Relaxed surfaces of YCu5 (P6/mmm)

Miller indices refer to the conventional cell with roughly a = 5.0 Å, c = 4.1 Å. A slab's termination, or an adsorbate's site, needn't be the most stable one. Unless it was free, the lattice is the bulk crystal's, which may come from another functional.

A (10-10) slab (10 Cu and 2 Y atoms), relaxed in r2SCAN with the first 6 atoms held:
12
Lattice="4.0327 0 0 0 4.998 0 0 0 22.514" pbc="T T F"
Cu 0 2.499 6.58
Cu 2.016 1.294 7.231
Cu 2.016 3.704 7.231
Cu 0 0 7.705
Cu 2.016 0 9.286
Y 0 2.499 9.286
Cu 0 0 10.747
Cu 2.016 1.233 11.47
Cu 2.016 3.765 11.47
Cu 0 2.499 12.161
Y 0 0 13.537
Cu 2.016 2.499 13.563

A (10-10) slab with H added as an adsorbate (20 Cu, 1 H and 4 Y atoms), relaxed in r2SCAN with the first 12 atoms held:
25
Lattice="4.0327 4.998 0 -4.0327 4.998 0 0 0 22.514" pbc="T T F"
Cu 0 2.499 6.58
Cu 0 7.497 6.58
Cu -2.016 3.704 7.231
Cu 2.016 3.704 7.231
Cu -2.016 6.292 7.231
Cu 2.016 6.292 7.231
Cu 0 0 7.705
Cu 0 4.998 7.705
Y 0 2.499 9.286
Cu -2.016 4.998 9.286
Cu 2.016 4.998 9.286
Y 0 7.497 9.286
Cu 0.007 4.998 10.749
Cu 4.025 4.998 10.749
Cu -2.016 6.289 11.372
Cu 2.016 6.251 11.436
Cu -2.016 3.787 11.465
Cu 2.016 3.781 11.565
Cu -0.007 2.551 12.165
Cu 0.007 7.549 12.165
Y -3.961 5.067 13.542
Y -0.071 5.067 13.542
Cu 2.016 7.424 13.547
Cu -2.016 7.382 13.606
H -2.016 5.941 14.494

A (10-10) slab with H added as an adsorbate (20 Cu, 1 H and 4 Y atoms), relaxed in r2SCAN with the first 12 atoms held:
25
Lattice="4.0327 4.998 0 -4.0327 4.998 0 0 0 22.514" pbc="T T F"
Cu 0 2.499 6.58
Cu 0 7.497 6.58
Cu -2.016 3.704 7.231
Cu 2.016 3.704 7.231
Cu -2.016 6.292 7.231
Cu 2.016 6.292 7.231
Cu 0 0 7.705
Cu 0 4.998 7.705
Y 0 2.499 9.286
Cu -2.016 4.998 9.286
Cu 2.016 4.998 9.286
Y 0 7.497 9.286
Cu 0.005 4.998 10.76
Cu 4.028 4.998 10.76
Cu 2.016 3.743 11.449
Cu -2.016 3.757 11.43
Cu -2.016 6.239 11.43
Cu 2.016 6.253 11.449
Cu 0 2.499 12.184
Cu 0 7.497 12.184
Cu -2.016 2.638 13.558
Y 0.121 4.998 13.585
Y 3.911 4.998 13.585
Cu -2.016 7.358 13.558
H 2.016 4.998 14.659

A (10-10) slab with H added as an adsorbate (20 Cu, 1 H and 4 Y atoms), relaxed in r2SCAN with the first 12 atoms held:
25
Lattice="4.0327 4.998 0 -4.0327 4.998 0 0 0 22.514" pbc="T T F"
Cu 0 2.499 6.58
Cu 0 7.497 6.58
Cu -2.016 3.704 7.231
Cu 2.016 3.704 7.231
Cu -2.016 6.292 7.231
Cu 2.016 6.292 7.231
Cu 0 0 7.705
Cu 0 4.998 7.705
Y 0 2.499 9.286
Cu -2.016 4.998 9.286
Cu 2.016 4.998 9.286
Y 0 7.497 9.286
Cu 0 0 10.744
Cu 0 4.998 10.744
Cu -2.016 3.771 11.462
Cu 2.016 3.755 11.477
Cu -2.016 6.241 11.477
Cu 2.016 6.225 11.462
Cu -0.005 2.499 12.144
Cu 0.005 7.497 12.144
Y 0 0 13.54
Cu -2.016 2.499 13.542
Y 0 4.998 13.54
Cu 2.016 2.499 13.592
H 2.016 2.499 15.117

A (10-10) slab with S added as an adsorbate (20 Cu, 1 S and 4 Y atoms), relaxed in r2SCAN with the first 12 atoms held:
25
Lattice="4.0327 4.998 0 -4.0327 4.998 0 0 0 22.514" pbc="T T F"
Cu 0 2.499 6.58
Cu 0 7.497 6.58
Cu -2.016 3.704 7.231
Cu 2.016 3.704 7.231
Cu -2.016 6.292 7.231
Cu 2.016 6.292 7.231
Cu 0 0 7.705
Cu 0 4.998 7.705
Y 0 2.499 9.286
Cu -2.016 4.998 9.286
Cu 2.016 4.998 9.286
Y 0 7.497 9.286
Cu -0.001 0.012 10.764
Cu 0.001 5.01 10.764
Cu -2.016 6.3 11.394
Cu 2.016 6.274 11.405
Cu -2.016 3.788 11.453
Cu 2.016 3.797 11.551
Cu -0.005 2.542 12.144
Cu 0.005 7.54 12.144
Cu 2.016 7.396 13.522
Y 0.001 0.043 13.611
Y -0.001 5.041 13.611
Cu -2.016 7.477 13.616
S -2.016 5.766 15.106

A (10-10) slab with S added as an adsorbate (20 Cu, 1 S and 4 Y atoms), relaxed in r2SCAN with the first 12 atoms held:
25
Lattice="4.0327 4.998 0 -4.0327 4.998 0 0 0 22.514" pbc="T T F"
Cu 0 2.499 6.58
Cu 0 7.497 6.58
Cu -2.016 3.704 7.231
Cu 2.016 3.704 7.231
Cu -2.016 6.292 7.231
Cu 2.016 6.292 7.231
Cu 0 0 7.705
Cu 0 4.998 7.705
Y 0 2.499 9.286
Cu -2.016 4.998 9.286
Cu 2.016 4.998 9.286
Y 0 7.497 9.286
Cu 0 0.042 10.745
Cu 0 4.956 10.745
Cu -2.054 3.768 11.485
Cu 2.054 3.768 11.485
Cu -1.978 6.23 11.485
Cu 1.978 6.23 11.485
Cu 0 2.501 12.011
Cu 0 7.5 12.274
Y 0 4.969 13.549
Y 0 0.036 13.55
Cu -1.989 2.498 13.606
Cu 1.989 2.498 13.606
S 0 2.505 14.792

A (10-10) slab with S added as an adsorbate (20 Cu, 1 S and 4 Y atoms), relaxed in r2SCAN with the first 12 atoms held:
25
Lattice="4.0327 4.998 0 -4.0327 4.998 0 0 0 22.514" pbc="T T F"
Cu 0 2.499 6.58
Cu 0 7.497 6.58
Cu -2.016 3.704 7.231
Cu 2.016 3.704 7.231
Cu -2.016 6.292 7.231
Cu 2.016 6.292 7.231
Cu 0 0 7.705
Cu 0 4.998 7.705
Y 0 2.499 9.286
Cu -2.016 4.998 9.286
Cu 2.016 4.998 9.286
Y 0 7.497 9.286
Cu 0.015 4.998 10.755
Cu 4.018 4.998 10.755
Cu -2.016 3.741 11.388
Cu -2.016 6.255 11.388
Cu 2.016 3.736 11.509
Cu 2.016 6.26 11.509
Cu 0 2.499 12.161
Cu 0 7.497 12.161
Cu -2.016 2.626 13.614
Y 0.113 4.998 13.557
Y 3.92 4.998 13.557
Cu -2.016 7.37 13.614
S -2.016 4.998 14.987
